Relaxed structures from a DFT study of O on N's site next to a vacancy of Al in AlN (P63mc)

They can include metastable forms and reference structures, such as a clean host or a free molecule. Learned potentials proposed many of the starting structures, and made any amorphous part.

A periodic cell (Al149N149O, net moment 2 μB), relaxed in DD-r2SCAN (23.6% exact exchange):
299
Lattice="15.468 0 0 -7.734 13.3956 0 0 0 14.8518" pbc="T T T"
Al -0.001 1.788 0
Al 3.093 1.787 -0.001
Al 6.187 1.785 -0.001
Al 9.28 1.787 -0.001
Al 12.374 1.788 0
Al -1.547 4.467 0.001
Al 1.546 4.467 0
Al 10.827 4.467 0
Al -3.094 7.145 -0.001
Al -0.001 7.145 -0.001
Al -1.547 9.824 0
Al -3.094 12.503 0
Al -0.001 12.503 0
Al 6.187 12.507 0
N 0 1.79 1.891
N 3.095 1.788 1.89
N 6.187 1.785 1.891
N 9.278 1.788 1.89
N 12.373 1.79 1.891
N -1.547 4.468 1.892
N 1.55 4.469 1.893
N 4.645 4.463 1.873
N 7.729 4.463 1.873
N 10.823 4.469 1.893
N -3.095 7.146 1.891
N 0 7.146 1.891
N 3.091 7.15 1.872
N 6.187 7.167 1.912
N 9.283 7.15 1.872
N -4.642 9.825 1.891
N -1.547 9.824 1.892
N 1.547 9.825 1.891
N 4.638 9.828 1.889
N 7.735 9.828 1.889
N -6.186 12.507 1.889
N -3.094 12.502 1.891
N -0.001 12.502 1.891
N 3.091 12.507 1.889
N 6.187 12.507 1.891
Al 4.642 6.254 2.425
Al 7.731 6.254 2.425
Al 1.547 0.897 2.474
Al 4.639 0.893 2.475
Al 7.734 0.893 2.475
Al 10.826 0.897 2.474
Al 13.92 0.9 2.475
Al 0.001 3.576 2.476
Al 3.098 3.575 2.473
Al 6.187 3.572 2.469
Al 9.275 3.575 2.473
Al 12.372 3.576 2.476
Al -1.547 6.254 2.474
Al 1.549 6.256 2.473
Al 10.824 6.256 2.473
Al -3.095 8.932 2.474
Al 0 8.932 2.474
Al 3.093 8.93 2.464
Al 9.28 8.93 2.464
Al 6.187 8.955 2.463
Al -4.642 11.612 2.474
Al -1.547 11.61 2.475
Al 1.547 11.612 2.474
Al 4.638 11.619 2.474
Al 7.735 11.619 2.474
N 4.441 6.129 4.292
N 7.932 6.129 4.291
O 6.187 9.199 4.261
N 1.545 0.896 4.365
N 4.638 0.888 4.367
N 7.735 0.888 4.367
N 10.828 0.896 4.365
N 13.92 0.903 4.365
N 0.002 3.578 4.367
N 3.093 3.563 4.366
N 6.187 3.558 4.365
N 9.28 3.563 4.366
N 12.371 3.578 4.367
N -1.547 6.255 4.366
N 1.542 6.259 4.366
N 10.831 6.259 4.366
N -3.1 8.933 4.367
N 0.005 8.933 4.367
N 3.117 8.936 4.358
N 9.256 8.936 4.358
N -4.644 11.611 4.365
N -1.547 11.608 4.366
N 1.549 11.611 4.365
N 4.635 11.627 4.365
N 7.738 11.627 4.365
Al -4.648 9.829 4.95
Al 1.553 9.829 4.95
Al 4.641 9.846 4.948
Al 7.732 9.846 4.948
Al 6.187 12.515 4.948
Al 0 1.792 4.951
Al 3.09 1.779 4.954
Al 6.187 1.771 4.955
Al 9.283 1.779 4.954
Al 12.373 1.792 4.951
Al 4.65 4.412 4.99
Al 7.723 4.412 4.99
Al -1.547 4.468 4.951
Al 1.551 4.469 4.953
Al 10.822 4.469 4.953
Al -3.09 7.147 4.954
Al -0.005 7.147 4.954
Al 3.064 7.175 4.988
Al 9.309 7.175 4.988
Al -1.547 9.824 4.951
Al -6.186 12.51 4.953
Al -3.095 12.499 4.952
Al 0 12.499 4.952
Al 3.092 12.51 4.953
N -0.001 1.788 6.842
N 3.091 1.782 6.844
N 6.187 1.781 6.845
N 9.282 1.782 6.844
N 12.374 1.788 6.842
N -1.547 4.467 6.842
N 1.547 4.466 6.844
N 10.826 4.466 6.844
N -3.094 7.144 6.843
N -0.001 7.144 6.843
N -4.649 9.822 6.839
N -1.547 9.822 6.841
N 1.554 9.822 6.839
N 4.653 9.822 6.82
N 7.72 9.822 6.82
N -6.19 12.501 6.842
N -3.095 12.499 6.842
N 0 12.499 6.842
N 3.095 12.501 6.842
N 6.187 12.507 6.838
N 4.638 4.448 6.858
N 7.735 4.448 6.858
N 3.088 7.146 6.854
N 9.285 7.146 6.854
N 6.187 7.128 6.973
Al 1.544 0.891 7.429
Al 4.638 0.89 7.429
Al 7.735 0.89 7.429
Al 10.829 0.891 7.429
Al 13.92 0.895 7.426
Al -0.001 3.574 7.427
Al 3.09 3.568 7.436
Al 6.187 3.568 7.447
Al 9.283 3.568 7.436
Al 12.374 3.574 7.427
Al -1.547 6.252 7.428
Al 1.546 6.251 7.435
Al 4.665 6.257 7.419
Al 7.708 6.257 7.419
Al 10.827 6.251 7.435
Al -3.098 8.93 7.426
Al 0.003 8.93 7.426
Al 3.106 8.93 7.429
Al 6.187 8.886 7.415
Al 9.267 8.93 7.429
Al -4.644 11.608 7.427
Al -1.547 11.608 7.427
Al 1.549 11.608 7.427
Al 4.646 11.606 7.422
Al 7.727 11.606 7.422
N 1.544 0.891 9.319
N 4.639 0.89 9.319
N 7.734 0.89 9.319
N 10.829 0.891 9.319
N 13.92 0.893 9.317
N -0.002 3.572 9.318
N 3.088 3.565 9.324
N 6.187 3.567 9.332
N 9.285 3.565 9.324
N 12.375 3.572 9.318
N 4.619 6.236 9.333
N 7.754 6.236 9.333
N -1.547 6.252 9.319
N 1.541 6.251 9.323
N 10.832 6.251 9.323
N -3.095 8.931 9.316
N 0 8.931 9.316
N 3.097 8.933 9.318
N 6.187 8.949 9.327
N 9.276 8.933 9.318
N -4.642 11.609 9.317
N -1.547 11.609 9.317
N 1.547 11.609 9.317
N 4.639 11.61 9.313
N 7.734 11.61 9.313
Al -0.001 1.786 9.902
Al 3.091 1.782 9.904
Al 6.187 1.781 9.905
Al 9.282 1.782 9.904
Al 12.374 1.786 9.902
Al -1.547 4.466 9.902
Al 1.545 4.465 9.904
Al 4.635 4.463 9.907
Al 7.738 4.463 9.907
Al 10.828 4.465 9.904
Al -3.093 7.145 9.903
Al -0.002 7.145 9.903
Al 3.093 7.142 9.903
Al 6.187 7.14 9.852
Al 9.28 7.142 9.903
Al -4.643 9.823 9.9
Al -1.547 9.823 9.901
Al 1.548 9.823 9.9
Al 4.644 9.825 9.904
Al 7.729 9.825 9.904
Al -6.189 12.501 9.9
Al -3.095 12.5 9.902
Al 0 12.5 9.902
Al 3.094 12.501 9.9
Al 6.187 12.502 9.898
N -0.001 1.787 11.793
N 3.092 1.783 11.795
N 6.187 1.78 11.795
N 9.281 1.783 11.795
N 12.374 1.787 11.793
N -1.547 4.466 11.794
N 1.544 4.465 11.794
N 4.638 4.461 11.8
N 7.735 4.461 11.8
N 10.829 4.465 11.794
N -3.092 7.146 11.794
N -0.002 7.146 11.794
N 3.089 7.147 11.798
N 6.187 7.145 11.775
N 9.284 7.147 11.798
N -4.64 9.825 11.792
N -1.547 9.824 11.792
N 1.545 9.825 11.792
N 4.638 9.827 11.796
N 7.735 9.827 11.796
N -6.188 12.503 11.792
N -3.094 12.501 11.793
N -0.001 12.501 11.793
N 3.093 12.503 11.792
N 6.187 12.504 11.791
Al 1.545 0.893 12.376
Al 4.639 0.891 12.377
Al 7.734 0.891 12.377
Al 10.828 0.893 12.376
Al 13.92 0.894 12.376
Al -0.001 3.573 12.378
Al 3.091 3.571 12.375
Al 6.187 3.568 12.372
Al 9.282 3.571 12.375
Al 12.374 3.573 12.378
Al -1.547 6.252 12.377
Al 1.544 6.251 12.374
Al 4.644 6.254 12.363
Al 7.729 6.254 12.363
Al 10.829 6.251 12.374
Al -3.094 8.931 12.376
Al -0.001 8.931 12.376
Al 3.092 8.933 12.374
Al 6.187 8.927 12.364
Al 9.281 8.933 12.374
Al -4.642 11.61 12.376
Al -1.547 11.609 12.376
Al 1.547 11.61 12.376
Al 4.64 11.611 12.376
Al 7.733 11.611 12.376
N 1.545 0.895 14.268
N 4.639 0.892 14.269
N 7.734 0.892 14.269
N 10.828 0.895 14.268
N 13.92 0.896 14.268
N -0.001 3.574 14.269
N 3.09 3.571 14.266
N 6.187 3.567 14.261
N 9.283 3.571 14.266
N 12.374 3.574 14.269
N -1.547 6.252 14.269
N 1.543 6.251 14.265
N 4.643 6.255 14.267
N 7.73 6.255 14.267
N 10.83 6.251 14.265
N -3.094 8.932 14.268
N -0.001 8.932 14.268
N 3.092 8.936 14.265
N 6.187 8.934 14.265
N 9.281 8.936 14.265
N -4.641 11.611 14.268
N -1.547 11.61 14.268
N 1.546 11.611 14.268
N 4.64 11.614 14.269
N 7.733 11.614 14.269
Al 4.641 4.461 14.836
Al 7.733 4.461 14.836
Al 3.089 7.147 14.836
Al 9.284 7.147 14.836
Al 6.187 7.153 14.843
Al 4.638 9.828 14.845
Al 7.735 9.828 14.845
Al -4.64 9.826 14.85
Al 1.545 9.826 14.85
Al -6.187 12.505 14.85
Al 3.092 12.505 14.85

A periodic cell (Al149N149O, charge -1, net moment 1 μB), relaxed in DD-r2SCAN (23.6% exact exchange):
299
Lattice="15.468 0 0 -7.734 13.3956 0 0 0 14.8518" pbc="T T T"
Al 0.001 1.786 0.002
Al 9.276 1.79 0.003
Al 12.372 1.788 0.003
Al -1.548 4.465 0.002
Al 10.822 4.464 0.002
Al -3.096 7.143 0.002
Al 0 7.145 0.002
Al 9.278 7.142 0
Al -4.641 9.823 0.002
Al -1.547 9.825 0.001
Al 1.546 9.827 0.001
Al 4.641 9.826 0.003
Al 7.734 9.824 0.002
Al -6.186 12.503 0.001
Al -3.092 12.504 0
Al -0.001 12.508 0.002
Al 3.092 12.506 0.002
Al 6.187 12.504 0.002
N 0.004 1.788 1.894
N 3.098 1.781 1.867
N 6.18 1.78 1.864
N 9.276 1.789 1.893
N 12.375 1.787 1.894
N -1.545 4.466 1.892
N 1.546 4.469 1.87
N 4.644 4.484 1.894
N 7.736 4.473 1.865
N 10.827 4.466 1.89
N -3.093 7.143 1.893
N 0.002 7.145 1.894
N 3.095 7.147 1.889
N 6.187 7.147 1.887
N 9.281 7.146 1.891
N -4.64 9.822 1.892
N -1.547 9.822 1.892
N 1.546 9.826 1.891
N 4.641 9.827 1.894
N 7.735 9.826 1.891
N -6.185 12.503 1.892
N -3.094 12.498 1.889
N -0.001 12.504 1.889
N 3.093 12.506 1.892
N 6.188 12.506 1.893
Al 3.11 3.575 2.421
Al 1.557 0.897 2.475
Al 4.648 0.897 2.472
Al 7.721 0.904 2.487
Al 10.821 0.899 2.48
Al 13.923 0.897 2.479
Al 0.007 3.576 2.474
Al 6.19 3.569 2.532
Al 9.265 3.579 2.487
Al 12.371 3.575 2.477
Al 1.552 6.248 2.464
Al 7.732 6.24 2.469
Al 10.825 6.249 2.477
Al -1.546 6.251 2.477
Al 4.645 6.257 2.467
Al -3.093 8.93 2.477
Al 0.001 8.932 2.476
Al 3.093 8.935 2.476
Al 6.189 8.932 2.478
Al 9.28 8.928 2.477
Al -4.638 11.61 2.478
Al -1.545 11.612 2.477
Al 1.544 11.615 2.478
Al 4.64 11.615 2.478
Al 7.736 11.612 2.477
N 2.884 3.448 4.282
N 6.313 3.489 4.318
O 4.632 6.53 4.26
N 1.55 0.884 4.368
N 4.646 0.874 4.362
N 7.744 0.861 4.371
N 10.829 0.896 4.369
N 13.926 0.898 4.37
N -0.002 3.58 4.367
N 9.307 3.582 4.371
N 12.381 3.576 4.368
N -1.539 6.254 4.369
N 1.571 6.258 4.36
N 7.716 6.254 4.357
N 10.828 6.255 4.368
N -3.092 8.928 4.367
N 0.003 8.93 4.367
N 3.087 8.948 4.367
N 6.192 8.942 4.368
N 9.28 8.928 4.368
N -4.639 11.603 4.369
N -1.544 11.598 4.367
N 1.55 11.607 4.367
N 4.642 11.617 4.367
N 7.735 11.611 4.367
Al 6.191 1.819 4.946
Al 9.267 1.795 4.944
Al 7.692 4.44 4.944
Al 6.188 7.147 4.946
Al 9.268 7.136 4.948
Al 4.642 9.831 4.949
Al 3.121 1.738 4.984
Al 0.01 1.79 4.953
Al 12.373 1.79 4.951
Al -1.549 4.467 4.955
Al 1.521 4.497 4.991
Al 10.828 4.466 4.954
Al -3.094 7.143 4.952
Al 0.008 7.149 4.952
Al 3.096 7.168 4.952
Al -4.641 9.819 4.952
Al -1.546 9.82 4.953
Al 1.546 9.831 4.954
Al 7.736 9.825 4.952
Al -6.185 12.497 4.953
Al -3.085 12.498 4.953
Al 0.002 12.499 4.955
Al 3.091 12.509 4.951
Al 6.189 12.507 4.952
N 0.001 1.786 6.845
N 6.188 1.77 6.847
N 9.281 1.785 6.841
N 12.375 1.787 6.843
N -1.548 4.465 6.845
N 7.739 4.467 6.844
N 10.832 4.467 6.846
N -3.093 7.143 6.843
N 0.007 7.143 6.842
N 6.17 7.144 6.821
N 9.274 7.143 6.84
N 3.102 7.15 6.825
N -4.641 9.819 6.844
N -1.546 9.818 6.844
N 1.547 9.823 6.845
N 4.64 9.829 6.841
N 7.732 9.823 6.843
N -6.189 12.498 6.844
N -3.094 12.496 6.846
N 0.002 12.494 6.847
N 3.094 12.503 6.843
N 6.188 12.504 6.843
N 3.091 1.773 6.855
N 1.534 4.468 6.857
N 4.615 4.468 7.08
Al 1.547 0.89 7.433
Al 4.649 0.897 7.432
Al 7.729 0.895 7.42
Al 10.823 0.897 7.423
Al 13.921 0.895 7.427
Al -0.002 3.572 7.436
Al 3.11 3.579 7.438
Al 6.152 3.585 7.386
Al 9.271 3.575 7.418
Al 12.372 3.573 7.428
Al 4.636 6.218 7.437
Al 7.718 6.24 7.416
Al -1.544 6.251 7.427
Al 1.561 6.251 7.433
Al 10.822 6.25 7.424
Al -3.094 8.928 7.427
Al 0.002 8.929 7.428
Al 3.097 8.93 7.425
Al 6.182 8.924 7.421
Al 9.277 8.926 7.425
Al -4.64 11.608 7.427
Al -1.546 11.608 7.427
Al 1.547 11.61 7.429
Al 4.64 11.612 7.427
Al 7.733 11.607 7.428
N 1.539 0.883 9.323
N 4.638 0.887 9.325
N 7.74 0.884 9.316
N 10.829 0.892 9.316
N 13.919 0.892 9.319
N -0.011 3.572 9.325
N 6.216 3.552 9.327
N 9.288 3.572 9.315
N 12.374 3.572 9.32
N -1.547 6.252 9.319
N 1.549 6.255 9.323
N 4.638 6.295 9.346
N 7.729 6.256 9.313
N 10.827 6.253 9.317
N -3.094 8.929 9.319
N 0 8.93 9.319
N 3.09 8.937 9.317
N 6.189 8.936 9.314
N 9.28 8.931 9.317
N -4.642 11.605 9.319
N -1.547 11.605 9.319
N 1.549 11.608 9.32
N 4.64 11.611 9.319
N 7.732 11.608 9.319
N 3.051 3.547 9.35
Al 4.64 4.462 9.8
Al -0.001 1.785 9.904
Al 3.087 1.779 9.909
Al 6.192 1.787 9.894
Al 9.278 1.787 9.894
Al 12.372 1.786 9.901
Al -1.551 4.466 9.905
Al 1.541 4.462 9.911
Al 7.732 4.46 9.89
Al 10.825 4.465 9.898
Al -3.096 7.144 9.901
Al 0.001 7.144 9.903
Al 6.186 7.15 9.907
Al 9.275 7.142 9.896
Al 3.095 7.152 9.913
Al -4.642 9.821 9.902
Al -1.547 9.822 9.903
Al 1.547 9.825 9.902
Al 4.64 9.823 9.899
Al 7.733 9.823 9.9
Al -6.189 12.498 9.903
Al -3.094 12.501 9.901
Al 0 12.502 9.899
Al 3.093 12.504 9.901
Al 6.186 12.503 9.902
N -0.003 1.785 11.795
N 3.091 1.777 11.8
N 6.188 1.779 11.789
N 9.282 1.786 11.787
N 12.374 1.786 11.794
N -1.55 4.466 11.796
N 1.538 4.47 11.803
N 4.639 4.467 11.751
N 7.74 4.47 11.787
N 10.829 4.466 11.791
N -3.094 7.144 11.793
N -0.004 7.146 11.794
N 9.282 7.146 11.789
N 3.087 7.151 11.802
N 6.192 7.151 11.798
N -4.641 9.822 11.793
N -1.547 9.822 11.794
N 1.546 9.825 11.795
N 4.64 9.825 11.793
N 7.734 9.824 11.793
N -6.189 12.499 11.795
N -3.094 12.495 11.791
N 0 12.5 11.792
N 3.094 12.504 11.794
N 6.187 12.503 11.795
Al 6.179 3.577 12.345
Al 1.545 0.891 12.377
Al 4.643 0.89 12.369
Al 7.733 0.894 12.372
Al 10.824 0.895 12.377
Al 13.919 0.894 12.379
Al -0.003 3.572 12.377
Al 3.103 3.577 12.352
Al 9.278 3.573 12.371
Al 12.371 3.573 12.378
Al 4.641 6.242 12.353
Al -1.548 6.252 12.378
Al 1.545 6.254 12.378
Al 7.735 6.25 12.372
Al 10.826 6.251 12.375
Al -3.094 8.93 12.377
Al 0 8.931 12.378
Al 3.093 8.933 12.38
Al 6.187 8.931 12.379
Al 9.28 8.929 12.376
Al -4.64 11.608 12.377
Al -1.546 11.609 12.376
Al 1.546 11.612 12.377
Al 4.639 11.611 12.378
Al 7.733 11.609 12.378
N 6.184 3.575 14.244
N 1.542 0.891 14.266
N 4.641 0.887 14.255
N 7.736 0.893 14.26
N 10.826 0.895 14.269
N 13.92 0.894 14.271
N -0.004 3.571 14.267
N 3.099 3.575 14.257
N 9.282 3.571 14.26
N 12.373 3.573 14.269
N -1.547 6.252 14.27
N 1.545 6.256 14.267
N 4.641 6.253 14.255
N 7.735 6.255 14.261
N 10.827 6.252 14.267
N -3.094 8.93 14.269
N 0 8.931 14.269
N 3.094 8.935 14.271
N 6.187 8.934 14.27
N 9.281 8.931 14.268
N -4.641 11.608 14.268
N -1.546 11.608 14.267
N 1.547 11.611 14.268
N 4.64 11.612 14.27
N 7.733 11.61 14.27
Al 3.098 1.783 14.832
Al 6.186 1.791 14.842
Al 1.548 4.465 14.834
Al 4.649 4.468 14.846
Al 7.729 4.463 14.844
Al 3.097 7.144 14.845
Al 6.187 7.143 14.845

A periodic cell (Al149N149O, charge -2), relaxed in DD-r2SCAN (23.6% exact exchange):
299
Lattice="15.468 0 0 -7.734 13.3956 0 0 0 14.8518" pbc="T T T"
Al 0.005 1.789 0.007
Al 9.274 1.789 0.007
Al 12.373 1.788 0.006
Al -1.544 4.463 0.004
Al 4.639 4.46 0.003
Al 10.822 4.463 0.004
Al -3.095 7.142 0.003
Al 0.001 7.142 0.003
Al 9.277 7.142 0.003
Al -4.642 9.826 0.004
Al -1.548 9.826 0.004
Al 1.545 9.824 0.004
Al 4.639 9.824 0.007
Al 7.733 9.824 0.004
Al -6.186 12.509 0.005
Al -3.095 12.509 0.002
Al -0.004 12.509 0.005
Al 3.091 12.505 0.005
Al 6.187 12.505 0.005
N 0.003 1.788 1.895
N 3.099 1.78 1.862
N 6.18 1.78 1.862
N 9.275 1.788 1.895
N 12.373 1.787 1.895
N -1.548 4.466 1.891
N 1.542 4.473 1.862
N 4.639 4.476 1.889
N 7.736 4.473 1.862
N 10.826 4.466 1.891
N -3.095 7.144 1.893
N -0.002 7.147 1.892
N 3.095 7.144 1.888
N 6.183 7.144 1.888
N 9.28 7.147 1.892
N -4.642 9.823 1.893
N -1.548 9.823 1.893
N 1.545 9.825 1.893
N 4.639 9.826 1.896
N 7.733 9.825 1.893
N -6.188 12.503 1.891
N -3.095 12.498 1.889
N -0.002 12.503 1.891
N 3.092 12.505 1.895
N 6.186 12.505 1.895
Al 1.563 0.906 2.491
Al 4.639 0.906 2.477
Al 7.715 0.906 2.491
Al 10.82 0.899 2.483
Al 13.926 0.899 2.483
Al 0.016 3.579 2.49
Al 3.099 3.572 2.538
Al 6.179 3.572 2.538
Al 9.262 3.579 2.49
Al 12.373 3.576 2.481
Al -1.546 6.248 2.478
Al 1.55 6.238 2.469
Al 4.639 6.238 2.472
Al 7.728 6.238 2.469
Al 10.824 6.248 2.478
Al -3.095 8.931 2.478
Al -0.001 8.929 2.479
Al 3.092 8.927 2.48
Al 6.186 8.927 2.48
Al 9.279 8.929 2.479
Al -4.64 11.614 2.48
Al -1.55 11.614 2.48
Al 1.541 11.613 2.481
Al 4.639 11.613 2.481
Al 7.737 11.613 2.481
N 2.927 3.485 4.316
N 6.351 3.485 4.316
O 4.639 6.539 4.261
N 1.535 0.858 4.374
N 4.639 0.879 4.362
N 7.743 0.858 4.374
N 10.827 0.894 4.372
N 13.919 0.894 4.372
N -0.04 3.583 4.373
N 9.318 3.583 4.373
N 12.373 3.576 4.37
N -1.548 6.257 4.37
N 1.558 6.256 4.359
N 7.72 6.256 4.359
N 10.826 6.257 4.37
N -3.095 8.929 4.369
N -0.002 8.928 4.37
N 3.085 8.941 4.369
N 6.193 8.941 4.369
N 9.28 8.928 4.37
N -4.641 11.599 4.37
N -1.549 11.599 4.37
N 1.548 11.603 4.37
N 4.639 11.613 4.37
N 7.73 11.603 4.37
Al 0.016 1.795 4.944
Al 3.1 1.825 4.942
Al 6.178 1.825 4.942
Al 9.262 1.795 4.944
Al 1.572 4.439 4.946
Al 7.706 4.439 4.947
Al 0.01 7.137 4.95
Al 3.09 7.146 4.946
Al 6.188 7.146 4.946
Al 9.268 7.137 4.95
Al 4.639 9.825 4.949
Al 12.373 1.79 4.951
Al -1.553 4.467 4.957
Al 10.831 4.467 4.957
Al -3.095 7.145 4.953
Al -4.641 9.821 4.953
Al -1.549 9.821 4.953
Al 1.544 9.824 4.953
Al 7.734 9.824 4.954
Al -6.187 12.498 4.955
Al -3.095 12.512 4.951
Al -0.002 12.498 4.955
Al 3.089 12.506 4.952
Al 6.189 12.506 4.952
N -0.003 1.785 6.843
N 3.089 1.77 6.847
N 6.189 1.77 6.847
N 9.281 1.785 6.843
N 12.373 1.787 6.845
N -1.555 4.468 6.85
N 1.529 4.469 6.848
N 7.749 4.469 6.848
N 10.833 4.468 6.85
N -3.095 7.145 6.846
N 0.003 7.144 6.843
N 3.103 7.147 6.822
N 6.175 7.147 6.822
N 9.275 7.144 6.843
N -4.642 9.819 6.846
N -1.548 9.819 6.846
N 1.546 9.822 6.845
N 4.639 9.827 6.842
N 7.732 9.822 6.845
N -6.191 12.491 6.848
N -3.095 12.495 6.846
N 0.001 12.491 6.848
N 3.092 12.502 6.845
N 6.186 12.502 6.845
N 4.639 4.476 7.195
Al 1.552 0.894 7.418
Al 4.639 0.903 7.418
Al 7.726 0.894 7.418
Al 10.823 0.896 7.423
Al 13.923 0.896 7.423
Al 0.002 3.575 7.422
Al 3.107 3.578 7.399
Al 6.171 3.578 7.399
Al 9.276 3.575 7.422
Al 12.373 3.573 7.429
Al 1.56 6.24 7.418
Al 4.639 6.234 7.449
Al 7.718 6.24 7.418
Al -1.544 6.251 7.426
Al 10.822 6.251 7.426
Al -3.095 8.929 7.428
Al 0.001 8.927 7.426
Al 3.095 8.925 7.422
Al 6.183 8.925 7.422
Al 9.277 8.927 7.426
Al -4.641 11.61 7.426
Al -1.549 11.61 7.426
Al 1.546 11.608 7.428
Al 4.639 11.61 7.427
Al 7.733 11.608 7.428
N 1.535 0.879 9.316
N 4.639 0.886 9.319
N 7.743 0.879 9.316
N 10.829 0.891 9.318
N 13.917 0.891 9.318
N 3.038 3.54 9.336
N 6.24 3.54 9.336
N -0.016 3.571 9.318
N 9.294 3.571 9.318
N 12.373 3.571 9.322
N -1.549 6.253 9.319
N 1.548 6.257 9.316
N 7.73 6.257 9.316
N 10.827 6.253 9.319
N -3.095 8.93 9.32
N -0.002 8.931 9.319
N 3.087 8.94 9.316
N 6.191 8.939 9.316
N 9.28 8.931 9.319
N -4.643 11.604 9.319
N -1.547 11.604 9.319
N 1.548 11.607 9.321
N 4.639 11.61 9.32
N 7.73 11.607 9.321
N 4.639 6.319 9.354
Al 4.639 4.46 9.726
Al 0 1.786 9.895
Al 3.085 1.781 9.894
Al 6.193 1.781 9.894
Al 9.278 1.786 9.895
Al 12.373 1.785 9.901
Al -1.55 4.464 9.901
Al 1.541 4.459 9.896
Al 7.737 4.459 9.896
Al 10.828 4.464 9.901
Al -3.095 7.144 9.902
Al 0.003 7.142 9.899
Al 9.275 7.142 9.899
Al 3.091 7.154 9.913
Al 6.187 7.154 9.913
Al -4.642 9.823 9.903
Al -1.548 9.823 9.903
Al 1.545 9.824 9.902
Al 4.639 9.821 9.9
Al 7.733 9.824 9.902
Al -6.19 12.501 9.899
Al -3.095 12.504 9.897
Al 0 12.501 9.899
Al 3.092 12.503 9.902
Al 6.186 12.503 9.902
N 4.639 4.467 11.721
N -0.004 1.785 11.789
N 3.09 1.774 11.788
N 6.188 1.774 11.788
N 9.282 1.785 11.789
N 12.373 1.785 11.794
N -1.551 4.466 11.793
N 1.535 4.471 11.791
N 7.743 4.471 11.791
N 10.829 4.466 11.793
N -3.095 7.145 11.794
N -0.005 7.147 11.791
N 9.283 7.147 11.791
N 3.083 7.153 11.801
N 6.195 7.153 11.801
N -4.642 9.822 11.795
N -1.548 9.822 11.795
N 1.545 9.825 11.795
N 4.639 9.825 11.794
N 7.733 9.825 11.796
N -6.19 12.499 11.792
N -3.095 12.495 11.789
N 0 12.499 11.792
N 3.093 12.503 11.795
N 6.185 12.503 11.795
Al 3.107 3.579 12.333
Al 6.171 3.579 12.333
Al 4.639 6.232 12.342
Al 1.547 0.894 12.374
Al 4.639 0.892 12.367
Al 7.731 0.894 12.374
Al 10.824 0.895 12.379
Al 13.922 0.895 12.379
Al 0.001 3.572 12.374
Al 9.278 3.572 12.374
Al 12.373 3.573 12.379
Al -1.547 6.25 12.377
Al 1.544 6.25 12.376
Al 7.734 6.25 12.376
Al 10.825 6.25 12.377
Al -3.095 8.93 12.379
Al -0.001 8.929 12.378
Al 3.092 8.93 12.383
Al 6.186 8.93 12.383
Al 9.279 8.929 12.378
Al -4.641 11.611 12.377
Al -1.549 11.611 12.377
Al 1.544 11.611 12.379
Al 4.639 11.61 12.379
Al 7.734 11.61 12.379
N 3.097 3.574 14.235
N 6.181 3.574 14.235
N 4.639 6.248 14.248
N 1.542 0.892 14.261
N 4.639 0.888 14.251
N 7.736 0.892 14.261
N 10.826 0.894 14.27
N 13.92 0.894 14.27
N -0.003 3.57 14.261
N 9.281 3.57 14.261
N 12.373 3.573 14.269
N -1.548 6.252 14.268
N 1.543 6.256 14.262
N 7.735 6.256 14.262
N 10.826 6.252 14.268
N -3.095 8.93 14.27
N -0.002 8.931 14.269
N 3.093 8.933 14.273
N 6.185 8.933 14.273
N 9.28 8.931 14.269
N -4.642 11.609 14.267
N -1.548 11.609 14.267
N 1.545 11.61 14.27
N 4.639 11.611 14.271
N 7.733 11.61 14.27
Al 3.097 1.793 14.842
Al 6.181 1.793 14.842
Al 1.555 4.461 14.843
Al 7.723 4.461 14.843
Al 3.097 7.137 14.846
Al 6.181 7.137 14.846
